Relaxed structures: Mg3MoN3

Biaxial strain was applied to Mg3MoN3 in the (001) plane. Positive strain is tensile. Indices refer to the conventional cell of the ordered crystal (Cmcm). The atoms and the rest of the lattice relaxed, so that the only stress is the imposed one.

Mg3MoN3 (Cmcm), relaxed in r2SCAN (VASP):
{"group": "Cmcm", "cell": {"a": 8.396, "b": 8.685, "c": 4.415}, "sites": [["Mg", "4c", 0, 0.1095, 0.25], ["Mg", "8g", 0.2481, 0.3744, 0.25], ["Mo", "4c", 0, 0.3633, 0.75], ["N", "4c", 0, 0.1386, 0.75], ["N", "8g", 0.2311, 0.3796, 0.75]]}

Mg3MoN3 (Cmcm), relaxed in PBEsol (VASP):
{"group": "Cmcm", "cell": {"a": 8.356, "b": 8.685, "c": 4.427}, "sites": [["Mg", "4c", 0, 0.1099, 0.75], ["Mg", "8g", 0.2458, 0.374, 0.75], ["Mo", "4c", 0, 0.3623, 0.25], ["N", "4c", 0, 0.1393, 0.25], ["N", "8g", 0.2313, 0.3801, 0.25]]}

Mg3MoN3 (Cmcm), relaxed in r2SCAN-L (VASP):
{"group": "Cmcm", "cell": {"a": 8.391, "b": 8.673, "c": 4.403}, "sites": [["Mg", "4c", 0, 0.11, 0.75], ["Mg", "8g", 0.2487, 0.3743, 0.75], ["Mo", "4c", 0, 0.3643, 0.25], ["N", "4c", 0, 0.1379, 0.25], ["N", "8g", 0.232, 0.3795, 0.25]]}

Mg3MoN3 (Cmcm), -0.8% biaxial strain in the (001) plane, relaxed in r2SCAN (VASP):
{"group": "Cmcm", "cell": {"a": 8.332, "b": 8.612, "c": 4.441}, "sites": [["Mg", "4c", 0, 0.1098, 0.75], ["Mg", "8g", 0.2476, 0.3739, 0.75], ["Mo", "4c", 0, 0.3643, 0.25], ["N", "4c", 0, 0.1389, 0.25], ["N", "8g", 0.2327, 0.3796, 0.25]]}

Mg3MoN3 (Cmcm), -0.8% biaxial strain in the (001) plane, relaxed in PBEsol (VASP):
{"group": "Cmcm", "cell": {"a": 8.29, "b": 8.615, "c": 4.453}, "sites": [["Mg", "4c", 0, 0.1101, 0.75], ["Mg", "8g", 0.2451, 0.3737, 0.75], ["Mo", "4c", 0, 0.363, 0.25], ["N", "4c", 0, 0.1393, 0.25], ["N", "8g", 0.2329, 0.38, 0.25]]}

Mg3MoN3 (Cmcm), -0.8% biaxial strain in the (001) plane, relaxed in r2SCAN-L (VASP):
{"group": "Cmcm", "cell": {"a": 8.323, "b": 8.6, "c": 4.43}, "sites": [["Mg", "4c", 0, 0.1103, 0.25], ["Mg", "8g", 0.248, 0.3741, 0.25], ["Mo", "4c", 0, 0.365, 0.75], ["N", "4c", 0, 0.1381, 0.75], ["N", "8g", 0.2336, 0.3794, 0.75]]}

Mg3MoN3 (Cmcm), +0.8% biaxial strain in the (001) plane, relaxed in r2SCAN (VASP):
{"group": "Cmcm", "cell": {"a": 8.466, "b": 8.75, "c": 4.387}, "sites": [["Mg", "4c", 0, 0.1093, 0.25], ["Mg", "8g", 0.2489, 0.3745, 0.25], ["Mo", "4c", 0, 0.3631, 0.75], ["N", "4c", 0, 0.1387, 0.75], ["N", "8g", 0.2294, 0.3796, 0.75]]}

Mg3MoN3 (Cmcm), +0.8% biaxial strain in the (001) plane, relaxed in PBEsol (VASP):
{"group": "Cmcm", "cell": {"a": 8.423, "b": 8.754, "c": 4.401}, "sites": [["Mg", "4c", 0, 0.1098, 0.25], ["Mg", "8g", 0.2464, 0.3744, 0.25], ["Mo", "4c", 0, 0.3614, 0.75], ["N", "4c", 0, 0.1391, 0.75], ["N", "8g", 0.2295, 0.3801, 0.75]]}

Mg3MoN3 (Cmcm), +0.8% biaxial strain in the (001) plane, relaxed in r2SCAN-L (VASP):
{"group": "Cmcm", "cell": {"a": 8.458, "b": 8.739, "c": 4.373}, "sites": [["Mg", "4c", 0, 0.1098, 0.25], ["Mg", "8g", 0.2494, 0.3744, 0.25], ["Mo", "4c", 0, 0.364, 0.75], ["N", "4c", 0, 0.138, 0.75], ["N", "8g", 0.2303, 0.3796, 0.75]]}

Mg3MoN3 (Cmcm), +1.6% biaxial strain in the (001) plane, relaxed in r2SCAN (VASP):
{"group": "Cmcm", "cell": {"a": 8.533, "b": 8.82, "c": 4.362}, "sites": [["Mg", "4c", 0, 0.1091, 0.75], ["Mg", "8g", 0.2494, 0.3749, 0.75], ["Mo", "4c", 0, 0.3623, 0.25], ["N", "4c", 0, 0.1384, 0.25], ["N", "8g", 0.2276, 0.3797, 0.25]]}

Mg3MoN3 (Cmcm), +1.6% biaxial strain in the (001) plane, relaxed in PBEsol (VASP):
{"group": "Cmcm", "cell": {"a": 8.49, "b": 8.824, "c": 4.376}, "sites": [["Mg", "4c", 0, 0.1096, 0.25], ["Mg", "8g", 0.2469, 0.3748, 0.25], ["Mo", "4c", 0, 0.3605, 0.75], ["N", "4c", 0, 0.1389, 0.75], ["N", "8g", 0.2278, 0.3802, 0.75]]}

Mg3MoN3 (Cmcm), +1.6% biaxial strain in the (001) plane, relaxed in r2SCAN-L (VASP):
{"group": "Cmcm", "cell": {"a": 8.525, "b": 8.809, "c": 4.347}, "sites": [["Mg", "4c", 0, 0.1095, 0.75], ["Mg", "8g", 0.2499, 0.3746, 0.75], ["Mo", "4c", 0, 0.3633, 0.25], ["N", "4c", 0, 0.1378, 0.25], ["N", "8g", 0.2286, 0.3797, 0.25]]}

Mg3MoN3 (Cmcm), +1.6% biaxial strain in the (001) plane, other dimensions held, relaxed in r2SCAN (VASP):
{"group": "Cmcm", "cell": {"a": 8.533, "b": 8.82, "c": 4.414}, "sites": [["Mg", "4c", 0, 0.1091, 0.75], ["Mg", "8g", 0.2484, 0.3751, 0.75], ["Mo", "4c", 0, 0.3604, 0.25], ["N", "4c", 0, 0.1377, 0.25], ["N", "8g", 0.2277, 0.3796, 0.25]]}

Mg3MoN3 (Cmcm), +1.6% biaxial strain in the (001) plane, other dimensions held, relaxed in PBEsol (VASP):
{"group": "Cmcm", "cell": {"a": 8.49, "b": 8.824, "c": 4.427}, "sites": [["Mg", "4c", 0, 0.1096, 0.25], ["Mg", "8g", 0.2459, 0.375, 0.25], ["Mo", "4c", 0, 0.3585, 0.75], ["N", "4c", 0, 0.138, 0.75], ["N", "8g", 0.2278, 0.38, 0.75]]}

Mg3MoN3 (Cmcm), +1.6% biaxial strain in the (001) plane, other dimensions held, relaxed in r2SCAN-L (VASP):
{"group": "Cmcm", "cell": {"a": 8.525, "b": 8.809, "c": 4.402}, "sites": [["Mg", "4c", 0, 0.1092, 0.75], ["Mg", "8g", 0.2484, 0.375, 0.75], ["Mo", "4c", 0, 0.361, 0.25], ["N", "4c", 0, 0.137, 0.25], ["N", "8g", 0.2287, 0.3796, 0.25]]}
